Relaxed structures: Fm-3m Al(100) on P4/mmm MnAl(001)

1 cell of Al(100) on 1 of MnAl(001), with [01-1] along [100]; the film is strained by −0.8% and −0.8% in the plane and +1.0% along its normal. The learned potential PET-MAD placed the film on the substrate, for up to three pairs of terminations. DFT then relaxed up to 6 Å on each side of the interface, with the rest of the substrate held and the rest of the film rigid, and the same atoms of each slab alone.

The interface (10 Al and 4 Mn atoms), relaxed in r2SCAN+rVV10:
14
Lattice="2.7903 0 0 0 2.7903 0 0 0 38.4" pbc="T T F"
Al 1.395 1.395 7.088
Mn 0 0 8.848
Al 1.395 1.395 10.608
Mn 0 0 12.368
Al 1.395 1.395 14.129
Mn 0.001 0 15.902
Al 1.396 1.396 17.654
Mn 0.002 0.001 19.416
Al 1.398 1.397 21.174
Al 0.007 0.007 23.204
Al 1.404 1.403 25.204
Al 0.01 0.009 27.194
Al 1.403 1.403 29.222
Al 0.008 0.006 31.263

The slab of P4/mmm MnAl(001) alone (4 Al and 4 Mn atoms), relaxed in r2SCAN+rVV10:
8
Lattice="2.7903 0 0 0 2.7903 0 0 0 25.6" pbc="T T F"
Al 1.395 1.395 6.639
Mn 0 0 8.4
Al 1.395 1.395 10.16
Mn 0 0 11.92
Al 1.395 1.395 13.68
Mn 0 0 15.441
Al 1.395 1.395 17.195
Mn 0 0 18.969

The strained slab of Fm-3m Al(100) alone (6 Al atoms), relaxed in r2SCAN+rVV10:
6
Lattice="2.7903 0 0 0 2.7903 0 0 0 24" pbc="T T F"
Al 1.403 1.405 7.117
Al 0.008 0.011 9.078
Al 1.403 1.406 10.992
Al 0.008 0.011 13.015
Al 1.401 1.405 15.042
Al 0.006 0.008 17.084
